Relaxed structures from a DFT study of the reaction Ru(Me-amd)2(CO)2* → Ru(Me-amd)2(CO)* + CO* on Ru(0001) precovered with 12.6 Si per nm²

They can include metastable forms and reference structures, such as a clean host or a free molecule. Learned potentials proposed many of the starting structures, and made any amorphous part.

A slab (Ru100Si20), relaxed in rev-vdW-DF2 with the first 50 atoms held:
120
Lattice="13.5531 0 0 -6.7765 11.7373 0 0 0 30" pbc="T T F"
Ru 0 1.565 6
Ru 2.711 1.565 6
Ru 5.421 1.565 6
Ru 8.132 1.565 6
Ru 10.842 1.565 6
Ru -1.355 3.912 6
Ru 1.355 3.912 6
Ru 4.066 3.912 6
Ru 6.777 3.912 6
Ru 9.487 3.912 6
Ru -2.711 6.26 6
Ru 0 6.26 6
Ru 2.711 6.26 6
Ru 5.421 6.26 6
Ru 8.132 6.26 6
Ru -4.066 8.607 6
Ru -1.355 8.607 6
Ru 1.355 8.607 6
Ru 4.066 8.607 6
Ru 6.776 8.607 6
Ru -5.421 10.955 6
Ru -2.711 10.955 6
Ru 0 10.955 6
Ru 2.711 10.955 6
Ru 5.421 10.955 6
Ru 1.355 0.782 8.138
Ru 4.066 0.782 8.138
Ru 6.777 0.782 8.138
Ru 9.487 0.782 8.138
Ru 12.198 0.782 8.138
Ru 0 3.13 8.138
Ru 2.711 3.13 8.138
Ru 5.421 3.13 8.138
Ru 8.132 3.13 8.138
Ru 10.843 3.13 8.138
Ru -1.355 5.477 8.138
Ru 1.355 5.477 8.138
Ru 4.066 5.477 8.138
Ru 6.777 5.477 8.138
Ru 9.487 5.477 8.138
Ru -2.711 7.825 8.138
Ru 0 7.825 8.138
Ru 2.711 7.825 8.138
Ru 5.421 7.825 8.138
Ru 8.132 7.825 8.138
Ru -4.066 10.172 8.138
Ru -1.355 10.172 8.138
Ru 1.355 10.172 8.138
Ru 4.066 10.172 8.138
Ru 6.777 10.172 8.138
Ru 5.422 1.589 10.227
Ru -1.356 3.914 10.241
Ru 1.363 3.917 10.246
Ru 6.755 3.897 10.25
Ru 9.481 3.917 10.246
Ru 5.422 6.241 10.247
Ru 2.711 6.26 10.239
Ru 8.132 6.259 10.238
Ru -4.055 8.618 10.228
Ru 1.347 8.618 10.228
Ru 4.065 8.607 10.238
Ru 6.78 8.606 10.238
Ru -2.687 10.925 10.248
Ru -0.022 10.924 10.246
Ru 5.422 10.961 10.239
Ru 0.002 1.556 10.25
Ru 2.713 1.573 10.251
Ru 8.129 1.573 10.252
Ru 10.842 1.558 10.25
Ru 4.091 3.894 10.251
Ru -2.716 6.273 10.264
Ru 0.007 6.272 10.262
Ru -1.355 8.639 10.264
Ru -5.408 10.954 10.256
Ru 2.698 10.955 10.254
Ru 4.07 0.803 12.312
Ru 6.777 0.8 12.312
Ru 5.425 7.813 12.341
Ru 1.34 0.79 12.392
Ru 9.51 0.788 12.393
Ru 12.201 0.764 12.433
Ru 0.026 3.145 12.36
Ru 2.714 3.099 12.38
Ru 8.134 3.101 12.381
Ru 10.82 3.143 12.363
Ru -1.352 5.454 12.358
Ru 1.345 5.496 12.414
Ru 4.087 5.462 12.365
Ru 6.76 5.463 12.365
Ru 9.503 5.495 12.414
Ru -2.747 7.827 12.397
Ru 0.043 7.826 12.395
Ru 2.722 7.818 12.364
Ru 8.128 7.818 12.363
Ru -4.07 10.152 12.39
Ru 1.366 10.152 12.39
Ru 4.073 10.168 12.36
Ru 6.776 10.171 12.366
Ru 5.423 3.114 12.929
Ru -1.35 10.179 12.9
Si -3.008 11.248 14.343
Si 0.301 11.249 14.345
Si 7.061 2.05 14.389
Si 3.788 2.051 14.392
Si 1.341 2.637 14.42
Si 9.504 2.646 14.424
Si -2.573 4.593 14.407
Si -0.127 4.589 14.406
Si 5.424 5.049 14.403
Si 3.162 6.43 14.409
Si 7.684 6.429 14.41
Si -1.351 8.248 14.369
Si 4.179 8.627 14.368
Si 6.665 8.622 14.37
Si -5.426 10.563 14.44
Si 2.723 10.573 14.434
Si -0.043 0.726 14.52
Si 10.888 0.738 14.521
Si -3.489 6.794 14.51
Si 0.786 6.794 14.509
